Relaxed surfaces of Hg3AsSe4Br (P63mc)

Miller indices refer to the conventional cell with roughly a = 7.8 Å, c = 9.4 Å. A slab's termination, or an adsorbate's site, needn't be the most stable one. Unless it was free, the lattice is the bulk crystal's, which may come from another functional.

A (0001) slab (4 As, 4 Br, 12 Hg and 16 Se atoms), relaxed in r2SCAN+rVV10 with the first 18 atoms held:
36
Lattice="7.7683 0 0 -3.8842 6.7276 0 0 0 31.5177" pbc="T T F"
Se 1.743 1.006 11.791
Se 6.026 1.006 11.791
Se 3.884 4.715 11.791
Hg -1.909 3.383 12.945
Hg 1.909 3.383 12.945
Hg 0 6.689 12.945
As 0 0 13.135
Se 0 4.485 14.285
Br 3.884 2.243 15.005
Se 0 2.012 16.513
Se -2.142 5.722 16.513
Se 2.142 5.722 16.513
Hg 3.884 0.039 17.666
Hg 1.976 3.344 17.666
Hg 5.793 3.344 17.666
As 0 0 17.856
Se 3.884 2.243 19.006
Br 0 4.485 19.726
Se 0 2.048 6.986
Se -2.11 5.703 6.986
Se 2.11 5.703 6.986
As 0 0 8.28
Hg -1.933 3.369 8.27
Hg 1.933 3.369 8.27
Hg 0 6.717 8.27
Se 3.884 2.243 9.503
Br 0 4.485 10.213
Se 1.768 1.021 21.215
Se 6.001 1.021 21.215
Se 3.884 4.686 21.215
As 0 0 22.492
Hg -1.907 3.384 22.497
Hg 1.907 3.384 22.497
Hg 0 6.687 22.497
Se 0 4.485 23.842
Br 3.884 2.243 24.345

A (10-10) slab (4 As, 4 Br, 12 Hg and 16 Se atoms), relaxed in r2SCAN+rVV10 with the first 14 atoms held:
36
Lattice="7.7683 0 0 0 9.4428 0 0 0 29.8377" pbc="T T F"
Se 2.142 3.56 12.561
Se 5.627 3.56 12.561
Se 3.884 8.281 13.567
Se 0 1.332 13.798
Br 0 6.773 13.798
Hg 1.976 4.713 14.938
Hg 5.793 4.713 14.938
Hg 1.909 9.435 14.9
Hg 5.86 9.435 14.9
Br 3.884 2.052 16.04
Se 3.884 6.053 16.04
Se 0 3.56 16.271
Se 1.743 8.281 17.277
Se 6.026 8.281 17.277
Br 3.884 6.336 6.733
Hg 2.121 5.383 8.573
Hg 5.648 5.383 8.573
Se 3.884 3.664 9.485
Se 0 6.379 9.476
Se 2.162 8.719 10.318
Se 5.606 8.719 10.318
As 3.884 0.301 11.585
As 3.884 4.909 11.607
Hg 0 9.374 11.581
Hg 0 4.881 11.659
As 0 0.188 18.231
Hg 3.884 0.16 18.178
Hg 3.884 4.653 18.256
As 0 5.022 18.253
Se 1.722 3.998 19.52
Se 6.046 3.998 19.52
Se 3.884 1.657 20.361
Se 0 8.385 20.353
Hg 1.764 0.661 21.265
Hg 6.005 0.661 21.265
Br 0 1.614 23.105

A (0001) slab (8 As, 8 Br, 24 Hg and 32 Se atoms), relaxed in r2SCAN+rVV10 with the first 38 atoms held:
72
Lattice="7.7683 0 0 0 13.4552 0 0 0 33.0256" pbc="T T F"
Br 3.884 2.243 11.791
Br 0 8.97 11.791
Se 0 2.012 13.299
Se 2.142 5.722 13.299
Se 5.627 5.722 13.299
Se 3.884 8.74 13.299
Se 1.743 12.449 13.299
Se 6.026 12.449 13.299
Hg 3.884 0.039 14.453
Hg 1.976 3.344 14.453
Hg 5.793 3.344 14.453
Hg 0 6.766 14.453
Hg 1.909 10.072 14.453
Hg 5.86 10.072 14.453
As 0 0 14.643
As 3.884 6.728 14.643
Se 3.884 2.243 15.793
Se 0 8.97 15.793
Br 0 4.485 16.513
Br 3.884 11.213 16.513
Se 1.743 1.006 18.021
Se 6.026 1.006 18.021
Se 3.884 4.715 18.021
Se 2.142 7.734 18.021
Se 5.627 7.734 18.021
Se 0 11.443 18.021
Hg 1.909 3.383 19.174
Hg 5.86 3.383 19.174
Hg 0 6.689 19.174
Hg 1.976 10.111 19.174
Hg 5.793 10.111 19.174
Hg 3.884 13.417 19.174
As 0 0 19.364
As 3.884 6.728 19.364
Se 0 4.485 20.514
Se 3.884 11.213 20.514
Br 3.884 2.243 21.234
Br 0 8.97 21.234
Br 3.884 11.215 7.275
Se 0 11.43 8.401
Se 1.754 1.065 8.462
Se 6.014 1.065 8.462
Se 2.1 7.707 8.5
Se 5.668 7.707 8.5
Se 3.884 4.67 8.563
Hg 3.884 13.241 9.397
Hg 2.07 10.182 9.468
Hg 5.699 10.182 9.468
As 0 13.442 9.73
Hg 1.949 3.323 9.804
Hg 5.819 3.323 9.804
As 3.884 6.742 9.806
Hg 0 6.823 9.863
Se 0 4.497 11.035
Se 3.884 11.209 11.042
Se 3.884 8.737 22.737
Se 1.755 12.456 22.738
Se 6.014 12.456 22.738
Se 0 2.044 22.761
Se 2.124 5.72 22.751
Se 5.644 5.72 22.751
Hg 3.884 0.303 23.637
Hg 1.769 9.982 23.672
Hg 5.999 9.982 23.672
Hg 1.965 3.378 24.008
Hg 5.803 3.378 24.008
Hg 0 6.71 24.036
As 0 0.028 24.065
As 3.884 6.7 24.067
Se 3.884 2.239 25.331
Se 0 9.002 25.281
Br 0 4.504 25.928

A (10-13) slab (8 As, 8 Br, 24 Hg and 32 Se atoms), relaxed in r2SCAN+rVV10 with the first 40 atoms held:
72
Lattice="7.7683 0 0 3.8842 22.2825 0 0 0 28.704" pbc="T T F"
Hg 1.909 2.935 11.4
Hg 5.86 2.935 11.4
Hg 7.768 14.058 11.408
As 3.884 14.174 11.564
Se 6.026 20.788 12.199
Se 9.511 20.788 12.199
Br 7.768 16.998 12.308
Br 3.884 4.841 12.783
Se 1.743 8.422 12.772
Se 6.026 8.422 12.772
Hg 5.86 11.064 12.809
Hg 9.677 11.064 12.809
Hg 3.884 22.223 12.801
As 7.768 22.269 12.99
Se 7.768 2.505 13.081
Se 7.768 12.63 13.556
Se 3.884 17.428 13.771
Se 7.768 5.689 14.051
Hg 3.884 7.965 14.259
Hg 5.86 19.124 14.251
Hg 9.677 19.124 14.251
As 7.768 8.08 14.415
Se 5.627 14.694 15.05
Se 9.91 14.694 15.05
Br 3.884 10.904 15.159
Se 2.142 2.329 15.623
Se 5.627 2.329 15.623
Br 3.884 21.03 15.634
Hg 1.976 4.97 15.66
Hg 5.793 4.97 15.66
Hg 7.768 16.129 15.652
As 3.884 16.175 15.841
Se 7.768 18.693 15.932
Se 3.884 6.537 16.407
Se 7.768 11.334 16.622
Se 7.768 21.877 16.902
Hg 7.768 1.871 17.11
Hg 5.793 13.03 17.102
Hg 9.744 13.03 17.102
As 3.884 1.987 17.266
Se 6.069 21.36 7.832
Se 9.47 21.36 7.832
Se 7.769 17.996 8.287
Hg 3.885 20.465 8.791
As 7.769 20.36 9.131
Se 5.633 14.529 9.919
Se 9.904 14.529 9.919
Hg 5.894 17.199 9.925
Hg 9.644 17.199 9.925
Se 3.884 1.362 10.7
Se 3.885 18.627 10.69
Se 3.884 11.777 11.185
Br 7.768 4.752 17.882
Se 1.767 8.588 17.882
Se 6.001 8.588 17.883
Br 7.768 14.971 18.312
Hg 3.884 10.083 18.627
As 7.769 10.015 18.652
Se 3.884 12.667 18.812
Hg 5.963 21.403 18.775
Hg 9.574 21.402 18.774
Se 7.768 0.416 19.311
Se 3.884 5.233 19.301
Hg 1.934 6.904 19.998
Hg 5.835 6.904 19.997
Br 7.768 19.834 20.019
Se 2.131 2.34 20.714
Se 5.638 2.341 20.713
Hg 7.768 3.854 20.967
Br 3.884 8.763 21.218
As 3.884 3.827 21.289
Se 7.768 6.382 21.618

A (11-23) slab (10 As, 10 Br, 30 Hg and 40 Se atoms), relaxed in r2SCAN+rVV10 with the first 44 atoms held:
90
Lattice="13.4552 0 0 6.7276 14.9983 0 0 0 28.7383" pbc="T T F"
Hg 3.344 4.412 11.487
Hg 10.072 4.36 11.53
Hg 6.689 11.885 11.508
Se 14.461 9.805 11.71
As 13.455 12.005 11.656
Se 2.012 2.151 11.835
Br 11.213 7.192 11.886
Se 7.734 9.495 11.961
Se 17.94 12.729 12.55
Hg 6.766 2.877 12.731
Hg 16.838 10.402 12.71
Hg 10.111 10.35 12.752
Se 12.449 0.797 12.932
As 13.455 2.997 12.879
Se 4.715 8.141 13.058
Br 8.97 13.182 13.109
Se 5.722 0.487 13.184
Se 8.97 3.721 13.773
Hg 10.072 1.394 13.933
Hg 3.344 1.342 13.975
Hg 13.417 8.867 13.954
As 6.728 8.987 14.102
Se 7.734 6.788 14.155
Br 4.485 4.174 14.332
Se 15.467 14.132 14.281
Se 14.461 6.477 14.406
Se 11.213 9.711 14.995
Hg 3.383 7.333 15.198
Hg 10.111 7.385 15.156
Hg 6.766 14.858 15.177
As 13.455 14.977 15.325
Se 12.449 12.778 15.378
Se 11.443 5.124 15.503
Br 15.698 10.165 15.555
Se 5.722 12.468 15.629
Se 2.243 0.703 16.218
Hg 6.689 5.85 16.399
Hg 16.8 13.323 16.42
Hg 10.072 13.375 16.378
As 13.455 5.969 16.547
Se 14.461 3.77 16.601
Se 8.74 11.114 16.726
Br 11.213 1.157 16.777
Se 7.734 3.46 16.852
Se 0.764 0.784 7.032
Se 18.026 14.069 7.981
Hg 2.858 0.931 8.275
Se 6.157 7.102 8.48
As 19.943 14.884 9.05
Se 7.748 12.747 9.233
Se 8.953 5.175 9.326
Se 14.522 12.531 9.542
Hg 3.998 7.131 9.605
Hg 13.588 14.923 9.808
Se 4.481 0.766 10.139
Hg 17.045 13.432 10.243
Se 5.744 3.929 10.482
As 7.108 6.037 10.452
Hg 9.998 13.409 10.452
Br 9.012 1.233 10.613
Se 11.438 11.185 10.601
Se 12.474 3.482 10.704
Hg 13.324 5.904 10.94
Se 15.679 6.791 11.32
Se 4.482 6.666 17.433
Hg 3.529 4.252 17.644
Hg 10.039 4.451 17.682
As 6.718 11.929 17.739
Hg 13.579 11.869 17.68
Se 5.739 9.734 17.835
Se 4.613 1.952 17.93
Se 12.456 9.509 18.049
Br 8.971 7.177 18.055
Se 15.817 12.666 18.706
As 6.564 2.773 18.926
Hg 16.658 10.216 18.858
Hg 10.224 10.658 18.938
Hg 13.457 3.592 19.038
Se 7.53 0.571 19.088
Br 11.236 13.251 19.127
Se 15.558 7.935 19.19
Hg 9.715 1.67 19.409
Se 11.101 3.682 19.987
As 13.621 8.85 20.133
Hg 6.729 9.686 20.274
Br 2.166 4.131 20.363
Se 12.544 6.711 20.432
Hg 10.402 7.928 20.647
Se 9.054 9.965 21.231
Br 18.035 10.324 21.58
